Relaxed structures: Si0.1875Ge0.8125/Si0.15625Ge0.84375 on Si0.625Ge0.375(001)

Each layer is strained to the substrate's lattice, and an alloy is one quasirandom cell.

A superlattice of the two layers (Ge79Si17), relaxed in r2SCAN:
96
Lattice="7.798 0 0 0 7.798 0 0 0 34.0688" pbc="T T T"
Ge 3.93 0.033 0.741
Ge 3.906 3.864 0.695
Ge 7.793 3.891 0.717
Ge 7.769 0.006 0.752
Ge 1.951 3.857 2.141
Ge 1.948 0.039 2.162
Ge 5.848 3.921 2.151
Si 5.851 7.778 2.16
Ge 5.858 1.925 3.541
Ge 1.946 5.839 3.547
Si 5.853 5.872 3.531
Si 1.94 1.957 3.573
Ge 3.881 1.953 4.944
Ge 3.932 5.847 4.936
Ge 0.018 1.953 4.99
Ge 7.765 5.846 4.973
Ge 3.93 3.901 6.386
Si 7.77 3.903 6.381
Si 0 7.795 6.361
Ge 3.898 7.797 6.367
Ge 5.878 0.002 7.767
Ge 1.921 3.904 7.769
Si 5.878 3.897 7.767
Ge 1.92 7.793 7.769
Ge 1.941 1.946 9.211
Ge 5.859 1.978 9.179
Ge 5.859 5.82 9.18
Ge 1.941 5.851 9.212
Ge 7.785 1.95 10.644
Ge 3.913 1.952 10.627
Ge 3.905 5.845 10.625
Ge 7.793 5.847 10.643
Ge 0 3.9 12.073
Ge 3.899 3.901 12.07
Ge 3.933 7.795 12.07
Ge 7.765 7.796 12.083
Ge 1.953 0.022 13.487
Ge 1.946 3.876 13.514
Ge 5.852 3.928 13.509
Si 5.846 7.772 13.495
Si 1.947 1.94 14.9
Ge 5.849 1.917 14.879
Ge 1.945 5.858 14.92
Si 5.853 5.881 14.886
Ge 0.022 1.916 16.306
Ge 3.875 1.943 16.293
Ge 3.939 5.857 16.305
Ge 7.758 5.885 16.33
Ge 3.904 0.006 17.745
Si 7.79 0.014 17.738
Ge 3.911 3.895 17.73
Ge 7.785 3.888 17.725
Ge 1.917 0 19.137
Ge 1.946 3.901 19.148
Ge 5.878 0.042 19.165
Ge 5.851 3.858 19.185
Ge 1.962 1.948 20.588
Si 5.836 1.946 20.606
Ge 1.933 5.851 20.576
Ge 5.864 5.853 20.568
Si 3.92 1.946 21.96
Ge 7.774 1.951 22.014
Ge 7.795 5.848 22.037
Ge 3.901 5.853 21.98
Ge 3.902 0.031 23.381
Si 7.795 0.005 23.404
Ge 3.903 3.869 23.381
Si 7.794 3.894 23.405
Ge 1.925 0.007 24.798
Ge 5.873 0.004 24.803
Ge 1.921 3.892 24.803
Ge 5.877 3.895 24.809
Ge 1.935 1.947 26.247
Ge 5.862 1.947 26.248
Ge 1.939 5.852 26.242
Ge 5.859 5.851 26.243
Ge 0 1.923 27.704
Ge 3.899 1.95 27.659
Ge 3.901 5.847 27.665
Ge 7.795 5.874 27.711
Ge 3.902 0.003 29.094
Si 7.793 0.008 29.115
Ge 3.901 3.895 29.101
Ge 7.795 3.89 29.123
Ge 1.929 0.009 30.505
Ge 5.867 0.028 30.526
Ge 1.957 3.89 30.545
Ge 5.84 3.869 30.558
Ge 1.949 5.862 31.947
Ge 1.976 1.935 31.983
Si 5.823 1.94 31.959
Ge 5.849 5.856 31.951
Si 3.936 1.933 33.359
Ge 7.759 1.94 33.354
Ge 0.003 5.856 33.381
Ge 3.897 5.863 33.383
